Relaxed structures from a DFT study of ZrCl4 adsorbed on bare Cu(100)

They can include metastable forms and reference structures, such as a clean host or a free molecule. Learned potentials proposed many of the starting structures, and made any amorphous part.

The free adsorbate (4 Cl and 1 Zr atoms), relaxed in r2SCAN+rVV10:
5
pbc="F F F"
Zr 0.001 0 -0.037
Cl -2.372 -0.001 0.011
Cl -0.001 -2.372 0.008
Cl -0.001 2.373 0.008
Cl 2.373 0 0.011

A slab (4 Cl, 64 Cu and 1 Zr atoms), relaxed in rev-vdW-DF2 with the first 32 atoms held:
69
Lattice="10.204 0 0 0 10.204 0 0 0 26.3458" pbc="T T F"
Cu 1.276 1.276 5.066
Cu 3.826 1.276 5.066
Cu 6.378 1.276 5.066
Cu 8.928 1.276 5.066
Cu 1.276 3.826 5.066
Cu 3.826 3.826 5.066
Cu 6.378 3.826 5.066
Cu 8.928 3.826 5.066
Cu 1.276 6.378 5.066
Cu 3.826 6.378 5.066
Cu 6.378 6.378 5.066
Cu 8.928 6.378 5.066
Cu 1.276 8.928 5.066
Cu 3.826 8.928 5.066
Cu 6.378 8.928 5.066
Cu 8.928 8.928 5.066
Cu 0 0 6.87
Cu 2.551 0 6.87
Cu 5.102 0 6.87
Cu 7.653 0 6.87
Cu 0 2.551 6.87
Cu 2.551 2.551 6.87
Cu 5.102 2.551 6.87
Cu 7.653 2.551 6.87
Cu 0 5.102 6.87
Cu 2.551 5.102 6.87
Cu 5.102 5.102 6.87
Cu 7.653 5.102 6.87
Cu 0 7.653 6.87
Cu 2.551 7.653 6.87
Cu 5.102 7.653 6.87
Cu 7.653 7.653 6.87
Cu 1.278 1.278 8.674
Cu 3.842 1.28 8.704
Cu 6.362 1.28 8.704
Cu 8.927 1.278 8.674
Cu 1.28 3.842 8.704
Cu 3.788 3.787 8.66
Cu 6.417 3.788 8.66
Cu 8.924 3.842 8.704
Cu 1.28 6.362 8.703
Cu 3.788 6.417 8.66
Cu 6.416 6.417 8.66
Cu 8.924 6.362 8.704
Cu 1.278 8.927 8.674
Cu 3.842 8.924 8.704
Cu 6.362 8.924 8.704
Cu 8.927 8.927 8.675
Cu 5.101 5.102 10.163
Cu 0 0 10.428
Cu 2.544 0 10.436
Cu 5.102 0 10.446
Cu 7.66 0 10.436
Cu 0 2.544 10.436
Cu 2.524 2.524 10.443
Cu 7.681 2.524 10.443
Cu 0 5.102 10.446
Cu 0 7.66 10.436
Cu 2.524 7.68 10.443
Cu 7.681 7.681 10.443
Cu 5.102 2.586 10.567
Cu 2.585 5.102 10.567
Cu 7.619 5.102 10.568
Cu 5.102 7.619 10.568
Zr 5.103 5.103 12.614
Cl 5.101 2.652 12.993
Cl 2.651 5.101 12.994
Cl 7.554 5.103 12.994
Cl 5.101 7.553 12.992

A slab (4 Cl, 64 Cu and 1 Zr atoms), relaxed in vdW-DF2 with the first 32 atoms held:
69
Lattice="10.6168 0 0 0 10.6168 0 0 0 27.4118" pbc="T T F"
Cu 1.327 1.327 5.271
Cu 3.981 1.327 5.271
Cu 6.636 1.327 5.271
Cu 9.289 1.327 5.271
Cu 1.327 3.981 5.271
Cu 3.981 3.981 5.271
Cu 6.636 3.981 5.271
Cu 9.289 3.981 5.271
Cu 1.327 6.636 5.271
Cu 3.981 6.636 5.271
Cu 6.636 6.636 5.271
Cu 9.289 6.636 5.271
Cu 1.327 9.289 5.271
Cu 3.981 9.289 5.271
Cu 6.636 9.289 5.271
Cu 9.289 9.289 5.271
Cu 0 0 7.148
Cu 2.655 0 7.148
Cu 5.308 0 7.148
Cu 7.963 0 7.148
Cu 0 2.655 7.148
Cu 2.655 2.655 7.148
Cu 5.308 2.655 7.148
Cu 7.963 2.655 7.148
Cu 0 5.308 7.148
Cu 2.655 5.308 7.148
Cu 5.308 5.308 7.148
Cu 7.963 5.308 7.148
Cu 0 7.963 7.148
Cu 2.655 7.963 7.148
Cu 5.308 7.963 7.148
Cu 7.963 7.963 7.148
Cu 1.325 1.325 9.017
Cu 3.998 1.338 9.049
Cu 6.62 1.339 9.049
Cu 9.293 1.325 9.017
Cu 1.338 3.998 9.049
Cu 3.956 3.956 9.023
Cu 6.661 3.957 9.023
Cu 9.279 3.998 9.05
Cu 1.338 6.62 9.049
Cu 9.279 6.62 9.049
Cu 3.957 6.661 9.023
Cu 6.66 6.661 9.023
Cu 1.325 9.293 9.017
Cu 3.998 9.279 9.05
Cu 6.62 9.279 9.049
Cu 9.293 9.293 9.018
Cu 5.308 5.309 10.669
Cu 0 0 10.843
Cu 2.648 0 10.848
Cu 5.309 0 10.844
Cu 7.97 0 10.848
Cu 0 2.648 10.848
Cu 2.617 2.617 10.837
Cu 8.001 2.617 10.838
Cu 0 5.309 10.843
Cu 0 7.969 10.848
Cu 2.617 8 10.837
Cu 8.001 8.001 10.838
Cu 5.309 2.655 10.966
Cu 2.654 5.309 10.966
Cu 7.963 5.309 10.967
Cu 5.309 7.963 10.967
Zr 5.309 5.309 13.245
Cl 5.308 2.824 13.58
Cl 2.823 5.308 13.582
Cl 7.794 5.309 13.582
Cl 5.308 7.793 13.58
